Relaxed surfaces of RuRh3 (Pm-3m)

Miller indices refer to the conventional cell with roughly a = 3.8 Å. A slab's termination, or an adsorbate's site, needn't be the most stable one. Unless it was free, the lattice is the bulk crystal's, which may come from another functional.

A (111) slab (12 Rh and 4 Ru atoms), relaxed in RPBE:
16
Lattice="5.4376 0 0 2.7188 4.7091 0 0 0 21.0796" pbc="T T F"
Rh 1.368 0.79 7.258
Rh 4.069 0.79 7.258
Rh 2.719 3.129 7.258
Ru 5.438 3.139 7.281
Ru 2.719 1.57 9.381
Rh 5.438 1.565 9.451
Rh 4.074 3.927 9.451
Rh 6.801 3.927 9.451
Rh 2.719 0.005 11.629
Rh 1.364 2.352 11.629
Rh 4.074 2.352 11.629
Ru 0 0 11.698
Rh 1.351 0.78 13.822
Rh 4.087 0.78 13.822
Rh 2.719 3.15 13.822
Ru 5.438 3.139 13.798

A (111) slab with N added as an adsorbate (1 N, 12 Rh and 4 Ru atoms), relaxed in RPBE with the first 8 atoms held:
17
Lattice="5.4376 0 0 2.7188 4.7091 0 0 0 21.0796" pbc="T T F"
Rh 1.368 0.79 6.008
Rh 4.069 0.79 6.008
Rh 2.719 3.129 6.008
Ru 5.438 3.139 6.031
Ru 2.719 1.57 8.131
Rh 5.438 1.565 8.201
Rh 4.074 3.927 8.201
Rh 6.801 3.927 8.201
Rh 1.364 2.352 10.343
Rh 2.723 0.017 10.38
Rh 4.066 2.343 10.38
Ru 5.426 0.006 10.452
Rh 4.084 0.781 12.55
Ru 5.384 3.17 12.605
Rh 1.361 0.749 12.651
Rh 2.75 3.156 12.651
N 6.684 2.42 13.678

A (111) slab with N added as an adsorbate (1 N, 12 Rh and 4 Ru atoms), relaxed in RPBE with the first 8 atoms held:
17
Lattice="5.4376 0 0 2.7188 4.7091 0 0 0 21.0796" pbc="T T F"
Rh 1.368 0.79 6.008
Rh 4.069 0.79 6.008
Rh 2.719 3.129 6.008
Ru 5.438 3.139 6.031
Ru 2.719 1.57 8.131
Rh 5.438 1.565 8.201
Rh 4.074 3.927 8.201
Rh 6.801 3.927 8.201
Rh 2.722 0.004 10.359
Ru 5.423 0.008 10.426
Rh 1.385 2.34 10.367
Rh 4.076 2.35 10.359
Rh 4.038 0.808 12.549
Ru 5.429 3.144 12.634
Rh 1.302 0.842 12.673
Rh 2.641 3.16 12.673
N 4.163 3.875 13.736

A (111) slab with N added as an adsorbate (1 N, 12 Rh and 4 Ru atoms), relaxed in RPBE with the first 8 atoms held:
17
Lattice="5.4376 0 0 2.7188 4.7091 0 0 0 21.0796" pbc="T T F"
Rh 1.368 0.79 6.008
Rh 4.069 0.79 6.008
Rh 2.719 3.129 6.008
Ru 5.438 3.139 6.031
Ru 2.719 1.57 8.131
Rh 5.438 1.565 8.201
Rh 4.074 3.927 8.201
Rh 6.801 3.927 8.201
Ru 0 0 10.425
Rh 2.719 0.004 10.36
Rh 1.363 2.353 10.36
Rh 4.075 2.353 10.36
Rh 1.345 0.776 12.549
Rh 4.093 0.776 12.549
Rh 2.719 3.156 12.549
Ru 5.438 3.139 13.033
N 5.438 3.139 14.657

A (111) slab with O added as an adsorbate (1 O, 12 Rh and 4 Ru atoms), relaxed in RPBE with the first 8 atoms held:
17
Lattice="5.4376 0 0 2.7188 4.7091 0 0 0 21.0796" pbc="T T F"
Rh 1.368 0.79 6.008
Rh 4.069 0.79 6.008
Rh 2.719 3.129 6.008
Ru 5.438 3.139 6.031
Ru 2.719 1.57 8.131
Rh 5.438 1.565 8.201
Rh 4.074 3.927 8.201
Rh 6.801 3.927 8.201
Rh 2.726 0.002 10.368
Ru 5.427 0.006 10.426
Rh 1.371 2.348 10.383
Rh 4.08 2.347 10.368
Rh 1.317 0.829 12.624
Rh 4.054 0.799 12.56
Ru 5.454 3.13 12.631
Rh 2.659 3.154 12.624
O 4.165 3.874 13.864

A (111) slab with O added as an adsorbate (1 O, 12 Rh and 4 Ru atoms), relaxed in RPBE with the first 8 atoms held:
17
Lattice="5.4376 0 0 2.7188 4.7091 0 0 0 21.0796" pbc="T T F"
Rh 1.368 0.79 6.008
Rh 4.069 0.79 6.008
Rh 2.719 3.129 6.008
Ru 5.438 3.139 6.031
Ru 2.719 1.57 8.131
Rh 5.438 1.565 8.201
Rh 4.074 3.927 8.201
Rh 6.801 3.927 8.201
Rh 1.36 2.354 10.347
Rh 2.719 0.01 10.377
Ru 5.424 0.008 10.449
Rh 4.07 2.349 10.377
Rh 4.08 0.784 12.534
Rh 1.36 0.759 12.635
Rh 2.741 3.152 12.635
Ru 5.332 3.2 12.615
O 6.635 2.448 13.81

A (111) slab with O added as an adsorbate (1 O, 12 Rh and 4 Ru atoms), relaxed in RPBE with the first 8 atoms held:
17
Lattice="5.4376 0 0 2.7188 4.7091 0 0 0 21.0796" pbc="T T F"
Rh 1.368 0.79 6.008
Rh 4.069 0.79 6.008
Rh 2.719 3.129 6.008
Ru 5.438 3.139 6.031
Ru 2.719 1.57 8.131
Rh 5.438 1.565 8.201
Rh 4.074 3.927 8.201
Rh 6.801 3.927 8.201
Ru 0 0 10.417
Rh 2.719 0.002 10.364
Rh 1.361 2.353 10.364
Rh 4.076 2.353 10.364
Rh 1.347 0.777 12.548
Rh 4.091 0.777 12.548
Rh 2.719 3.154 12.548
Ru 5.438 3.139 13.029
O 5.438 3.139 14.719
